Relaxed crystal structures

Ti4NbIn3 (P4/mmm), relaxed in r2SCAN:
{"group": "P4/mmm", "cell": {"a": 4.679, "c": 6.751}, "sites": [["Ti", "4i", 0, 0.5, 0.2391], ["Nb", "1a", 0, 0, 0], ["In", "1c", 0.5, 0.5, 0], ["In", "1b", 0, 0, 0.5], ["In", "1d", 0.5, 0.5, 0.5]]}

Sc4IrIn3 (P4/mmm), relaxed in r2SCAN:
{"group": "P4/mmm", "cell": {"a": 3.171, "c": 16.654}, "sites": [["Sc", "2g", 0, 0, 0.0993], ["Sc", "2g", 0, 0, 0.3676], ["Ir", "1c", 0.5, 0.5, 0], ["In", "1d", 0.5, 0.5, 0.5], ["In", "2h", 0.5, 0.5, 0.2368]]}

Li3Ir2In3 (R3m), relaxed in r2SCAN:
{"group": "R3m", "cell": {"a": 4.52, "c": 22.186}, "sites": [["Li", "3a", 0, 0, 0], ["Li", "3a", 0, 0, 0.1251], ["Li", "3a", 0, 0, 0.4964], ["Ir", "3a", 0, 0, 0.2503], ["Ir", "3a", 0, 0, 0.7448], ["In", "3a", 0, 0, 0.3774], ["In", "3a", 0, 0, 0.621], ["In", "3a", 0, 0, 0.8675]]}

LiMgIrIn (F-43m), relaxed in r2SCAN:
{"group": "F-43m", "cell": {"a": 6.395}, "sites": [["Ir", "4a", 0, 0, 0], ["Li", "4b", 0.5, 0.5, 0.5], ["In", "4c", 0.25, 0.25, 0.25], ["Mg", "4d", 0.75, 0.75, 0.75]]}

Sc4IrIn3 (Im-3m), relaxed in r2SCAN:
{"group": "Im-3m", "cell": {"a": 6.896}, "sites": [["Sc", "8c", 0.25, 0.25, 0.25], ["Ir", "2a", 0, 0, 0], ["In", "6b", 0, 0.5, 0.5]]}
